Relaxed crystal structures

GeSb4S4 (P-3m1), relaxed in optB86b-vdW:
{"group": "P-3m1", "cell": {"a": 3.992, "c": 16.213}, "sites": [["Ge", "1a", 0, 0, 0], ["Sb", "2d", "1/3", "2/3", 0.2009], ["Sb", "2d", "1/3", "2/3", 0.5517], ["S", "2c", 0, 0, 0.2883], ["S", "2d", "1/3", "2/3", 0.9081]]}
